Relaxed point defects in AlNbBr8 (Cmcm)

Each is one defect in a periodic cell, named by the atoms that it adds and removes. Nearby atoms may have rearranged, and its site needn't be the most stable one. Unless it was free, the lattice is the bulk crystal's, which may come from another functional.

Si in place of one Al atom (Al5Br48Nb6Si, charge -1), relaxed in r2SCAN+rVV10:
60
Lattice="8.1933 0 -8.5735 4.0967 8.9931 8.5735 4.0967 -8.9931 8.5735" pbc="T T T"
Br 8.2 2.196 -4.635
Br 8.197 -2.101 -4.003
Br 5.98 0.393 -2.187
Br 10.406 0.419 -2.164
Br 10.036 -4.849 -2.139
Al 8.213 -3.344 -2.111
Br 10.468 4.14 -2.124
Br 4.1 -2.349 -0.303
Br 8.252 -2.137 -0.193
Br 12.308 -6.807 0.337
Br 8.183 2.102 0.253
Br 4.118 2.342 0.301
Br 12.295 2.368 0.295
Si 12.313 -5.582 2.135
Br 10.529 -4.232 2.131
Br 5.909 -4.128 2.139
Nb 4.106 -1.949 2.144
Nb 12.313 -1.811 2.138
Al 8.202 3.346 2.145
Br 6.384 4.858 2.136
Br 10.008 4.862 2.131
Nb 8.177 7.045 2.142
Br 10.047 8.597 2.14
Br 2.241 -0.391 2.152
Br 5.962 -0.398 2.153
Br 10.451 -0.286 2.153
Br 8.198 -6.619 3.975
Br 8.203 2.118 4.046
Br 4.092 2.374 3.976
Br 12.311 2.38 4.003
Br 12.321 -2.386 4.542
Br 8.249 -2.128 4.526
Br 4.098 -2.362 4.593
Br 8.191 6.628 4.586
Br 6.332 -8.594 6.435
Nb 8.207 -7.052 6.423
Br 6.389 -4.862 6.418
Al 8.203 -3.349 6.432
Br 5.949 0.39 6.409
Br 10.466 0.388 6.443
Nb 4.101 1.948 6.43
Nb 12.312 1.95 6.439
Br 5.901 4.14 6.42
Al 4.091 5.651 6.411
Br 10.021 -4.859 6.454
Br 14.192 0.414 6.461
Br 10.501 4.137 6.46
Br 4.119 -2.375 8.306
Br 12.284 -2.348 8.266
Br 8.162 -2.127 8.339
Br 4.107 6.905 8.296
Br 8.199 2.118 8.808
Br 12.31 2.368 8.893
Br 5.907 -4.238 10.703
Br 10.429 -0.388 10.718
Br 5.985 -0.288 10.712
Al 8.193 3.348 10.708
Br 6.382 4.86 10.712
Br 8.206 2.114 12.606
Br 8.155 -2.138 13.065

Si in place of one Al atom (Al5Br48Nb6Si, atomic moments summing to 0.9 μB), loosely relaxed in r2SCAN+rVV10:
60
Lattice="8.1933 0 -8.5735 4.0967 8.9931 8.5735 4.0967 -8.9931 8.5735" pbc="T T T"
Br 8.184 2.184 -4.661
Br 8.195 -2.092 -4.003
Br 10.016 -4.867 -2.151
Br 5.967 0.386 -2.172
Br 10.41 0.43 -2.154
Al 8.207 -3.346 -2.116
Br 10.473 4.119 -2.13
Br 4.104 -2.355 -0.293
Br 8.245 -2.14 -0.2
Br 12.291 -6.83 0.322
Br 8.179 2.086 0.252
Br 4.103 2.329 0.3
Br 12.299 2.348 0.288
Si 12.289 -5.589 2.11
Br 10.495 -4.258 2.099
Br 5.895 -4.135 2.148
Nb 4.116 -1.946 2.146
Nb 12.292 -1.82 2.129
Br 2.243 -0.424 2.145
Al 8.201 3.329 2.144
Br 6.392 4.854 2.132
Br 9.996 4.861 2.13
Nb 8.17 7.044 2.135
Br 10.043 8.564 2.136
Br 5.979 -0.432 2.151
Br 10.425 -0.281 2.156
Br 8.193 -6.644 3.979
Br 4.101 2.351 3.986
Br 12.292 2.357 3.997
Br 8.193 2.111 4.051
Br 12.294 -2.425 4.532
Br 8.244 -2.14 4.525
Br 4.101 -2.353 4.588
Br 8.185 6.632 4.573
Br 6.325 -8.605 6.43
Nb 8.195 -7.066 6.424
Br 6.382 -4.881 6.413
Al 8.196 -3.363 6.429
Br 5.956 0.402 6.424
Br 10.445 0.394 6.426
Br 14.168 0.414 6.438
Nb 4.105 1.93 6.435
Nb 12.292 1.932 6.422
Br 5.889 4.13 6.418
Br 10.496 4.129 6.444
Al 4.081 5.649 6.403
Br 10.009 -4.881 6.453
Br 4.101 -2.375 8.286
Br 12.282 -2.351 8.267
Br 8.149 -2.135 8.331
Br 4.098 6.902 8.29
Br 8.197 2.108 8.806
Br 12.288 2.346 8.873
Br 5.895 -4.264 10.673
Br 10.411 -0.427 10.706
Br 5.974 -0.29 10.713
Al 8.186 3.329 10.711
Br 6.391 4.863 10.719
Br 8.202 2.092 12.606
Br 8.141 -2.146 13.056

Si in place of one Al atom (Al11Br96Nb12Si, charge +1), relaxed in r2SCAN+rVV10:
120
Lattice="0 0 -17.1471 12.29 8.9931 -8.5735 12.29 -8.9931 -8.5735" pbc="T T T"
Br 22.327 -0.415 -32.151
Br 20.479 2.358 -30.307
Br 20.483 -2.355 -29.711
Br 18.635 0.398 -27.859
Br 22.36 0.428 -27.884
Nb 20.478 1.932 -27.863
Br 18.691 4.126 -27.871
Al 16.37 -3.351 -27.849
Br 20.488 -2.352 -26.018
Br 16.33 -2.145 -25.925
Br 16.386 2.092 -25.465
Br 12.289 -6.81 -25.371
Br 20.484 2.344 -25.428
Br 12.291 2.369 -25.426
Si 12.29 -5.586 -23.579
Br 10.503 -4.237 -23.584
Br 14.078 -4.239 -23.583
Br 18.68 -4.13 -23.576
Nb 20.491 -1.937 -23.578
Nb 12.291 -1.785 -23.58
Br 18.631 -0.412 -23.58
Br 22.35 -0.416 -23.58
Br 10.435 -0.307 -23.577
Br 14.146 -0.309 -23.577
Al 16.384 3.343 -23.575
Br 9.999 4.865 -23.577
Br 14.581 4.864 -23.575
Br 12.29 -6.807 -21.785
Br 8.194 2.09 -21.688
Br 16.386 2.09 -21.687
Br 20.485 2.342 -21.723
Br 12.29 2.369 -21.727
Br 12.294 -2.365 -21.198
Br 8.252 -2.144 -21.229
Br 16.332 -2.14 -21.229
Br 12.289 6.896 -21.187
Br 20.488 -2.348 -21.137
Br 10.024 -4.869 -19.272
Br 14.557 -4.867 -19.275
Al 8.21 -3.35 -19.305
Al 16.371 -3.348 -19.306
Br 5.946 0.394 -19.296
Br 10.433 0.421 -19.294
Br 14.147 0.42 -19.294
Br 18.634 0.4 -19.292
Br 22.358 0.429 -19.267
Nb 4.104 1.93 -19.292
Nb 12.29 1.948 -19.282
Nb 20.477 1.934 -19.288
Br 5.889 4.125 -19.284
Br 10.483 4.133 -19.283
Br 14.096 4.134 -19.282
Br 18.691 4.128 -19.282
Al 12.29 5.656 -19.288
Br 4.097 -2.356 -17.442
Br 20.483 -2.354 -17.443
Br 12.291 -2.341 -17.447
Br 8.186 -2.078 -17.439
Br 16.394 -2.077 -17.439
Br 12.29 6.909 -17.405
Br 12.292 -6.898 -16.889
Br 8.197 2.093 -16.893
Br 16.382 2.093 -16.893
Br 4.103 2.355 -16.847
Br 12.289 2.355 -16.845
Br 20.477 2.361 -16.843
Al 12.29 -5.644 -15.004
Br 5.908 -4.134 -15.002
Br 10.482 -4.125 -15.005
Br 14.098 -4.124 -15.004
Br 18.672 -4.134 -15.004
Nb 4.11 -1.948 -15.002
Nb 12.29 -1.933 -15.004
Nb 20.468 -1.947 -15.004
Br 2.252 -0.414 -15.002
Br 5.966 -0.425 -15.003
Br 10.43 -0.412 -15.004
Br 14.151 -0.414 -15.004
Br 18.614 -0.422 -15.003
Al 8.197 3.341 -15.003
Al 16.383 3.341 -15.003
Br 10.003 4.865 -15.003
Br 14.576 4.864 -15.004
Br 4.102 2.361 -13.163
Br 12.29 2.356 -13.161
Br 12.287 -6.9 -13.119
Br 8.199 2.092 -13.114
Br 16.382 2.092 -13.114
Br 4.097 -2.355 -12.563
Br 12.291 -2.342 -12.561
Br 8.188 -2.075 -12.567
Br 16.393 -2.078 -12.568
Br 12.289 6.911 -12.601
Br 10.024 -4.867 -10.731
Br 14.556 -4.871 -10.733
Al 8.21 -3.347 -10.7
Br 2.221 0.431 -10.739
Br 5.946 0.398 -10.713
Br 10.434 0.422 -10.712
Br 14.148 0.42 -10.713
Nb 4.104 1.934 -10.718
Nb 12.291 1.948 -10.724
Br 5.89 4.128 -10.725
Br 10.484 4.133 -10.723
Br 14.097 4.134 -10.724
Al 12.289 5.657 -10.718
Br 4.093 -2.35 -8.87
Br 12.292 -2.358 -8.816
Br 8.25 -2.141 -8.777
Br 12.29 6.895 -8.818
Br 8.194 2.091 -8.319
Br 4.095 2.342 -8.284
Br 5.901 -4.129 -6.43
Nb 4.088 -1.937 -6.43
Br 2.23 -0.416 -6.43
Br 5.949 -0.414 -6.429
Al 8.196 3.343 -6.43
Br 4.095 2.343 -4.579
Br 4.092 -2.352 -3.989
Br 2.221 0.428 -2.122

Si in place of one Al atom (Al5Br48Nb6Si, charge +1), relaxed in HSE06:
60
Lattice="8.1933 0 -8.5735 4.0967 8.9931 8.5735 4.0967 -8.9931 8.5735" pbc="T T T"
Br 8.193 2.212 -4.636
Br 8.186 -2.086 -4.001
Br 9.992 -4.878 -2.164
Br 5.953 0.432 -2.152
Br 10.434 0.455 -2.159
Al 8.201 -3.346 -2.131
Br 10.489 4.114 -2.121
Br 4.1 -2.367 -0.273
Br 8.238 -2.145 -0.216
Br 8.2 2.089 0.261
Br 4.09 2.345 0.273
Br 12.296 2.364 0.273
Br 12.29 -6.799 0.351
Si 12.294 -5.586 2.139
Br 10.526 -4.228 2.135
Br 5.883 -4.126 2.147
Nb 4.108 -1.955 2.145
Nb 12.291 -1.813 2.141
Br 5.955 -0.451 2.148
Br 2.25 -0.448 2.148
Br 10.442 -0.361 2.143
Al 8.205 3.336 2.144
Br 6.412 4.864 2.14
Br 9.984 4.875 2.139
Nb 8.181 7.039 2.144
Br 10.04 8.544 2.143
Br 8.202 -6.637 4.01
Br 8.206 2.095 4.03
Br 4.099 2.366 4.008
Br 12.285 2.364 4.014
Br 12.292 -2.38 4.505
Br 8.242 -2.13 4.536
Br 4.099 -2.364 4.568
Br 8.19 6.622 4.561
Br 6.336 -8.559 6.431
Nb 8.194 -7.065 6.427
Br 6.4 -4.888 6.405
Al 8.192 -3.356 6.431
Br 5.941 0.43 6.421
Br 10.446 0.431 6.44
Br 14.148 0.451 6.447
Nb 4.109 1.947 6.43
Nb 12.281 1.945 6.43
Br 5.88 4.119 6.426
Br 10.509 4.116 6.434
Al 4.088 5.647 6.419
Br 9.984 -4.886 6.458
Br 4.098 -2.373 8.349
Br 12.287 -2.361 8.293
Br 8.144 -2.131 8.326
Br 4.105 6.909 8.287
Br 8.181 2.096 8.83
Br 12.289 2.366 8.853
Br 5.869 -4.231 10.713
Br 5.952 -0.364 10.716
Br 10.433 -0.449 10.715
Al 8.184 3.34 10.714
Br 6.401 4.876 10.72
Br 8.185 2.09 12.595
Br 8.149 -2.144 13.079

Si in place of one Al atom (Al5Br48Nb6Si, atomic moments summing to 0.9 μB), loosely relaxed in HSE06:
60
Lattice="8.1933 0 -8.5735 4.0967 8.9931 8.5735 4.0967 -8.9931 8.5735" pbc="T T T"
Br 8.197 2.187 -4.652
Br 8.192 -2.109 -3.998
Br 5.952 0.426 -2.162
Br 10.487 4.121 -2.155
Br 9.998 -4.873 -2.128
Al 8.2 -3.351 -2.109
Br 10.438 0.452 -2.133
Br 4.103 -2.362 -0.271
Br 8.228 -2.121 -0.223
Br 8.154 2.119 0.254
Br 4.11 2.324 0.278
Br 12.295 2.377 0.266
Br 12.287 -6.818 0.367
Si 12.292 -5.563 2.14
Br 10.489 -4.276 2.137
Br 5.9 -4.111 2.143
Nb 12.292 -1.852 2.141
Br 10.447 -0.262 2.147
Al 8.186 3.34 2.148
Br 6.392 4.879 2.14
Br 9.978 4.869 2.138
Nb 8.168 7.035 2.135
Br 10.033 8.537 2.14
Nb 4.121 -1.958 2.153
Br 2.259 -0.453 2.154
Br 5.964 -0.451 2.158
Br 8.183 -6.656 4.007
Br 8.161 2.127 4.044
Br 4.113 2.345 4.012
Br 12.289 2.383 4.018
Br 8.229 -2.147 4.535
Br 4.102 -2.368 4.57
Br 12.295 -2.418 4.551
Br 8.187 6.625 4.558
Br 6.339 -8.563 6.432
Nb 8.196 -7.06 6.428
Br 6.405 -4.902 6.424
Br 9.982 -4.901 6.443
Al 8.193 -3.357 6.432
Br 10.457 0.427 6.407
Br 14.146 0.448 6.418
Nb 12.286 1.947 6.412
Nb 4.104 1.951 6.446
Br 5.888 4.124 6.408
Al 4.09 5.644 6.398
Br 5.929 0.429 6.453
Br 10.499 4.121 6.454
Br 4.097 -2.409 8.302
Br 12.284 -2.364 8.291
Br 8.159 -2.146 8.328
Br 4.101 6.888 8.285
Br 8.225 2.128 8.814
Br 12.278 2.341 8.847
Br 5.902 -4.277 10.709
Br 10.425 -0.449 10.708
Br 5.944 -0.262 10.711
Al 8.203 3.342 10.71
Br 6.411 4.871 10.718
Br 8.232 2.124 12.605
Br 8.161 -2.122 13.083
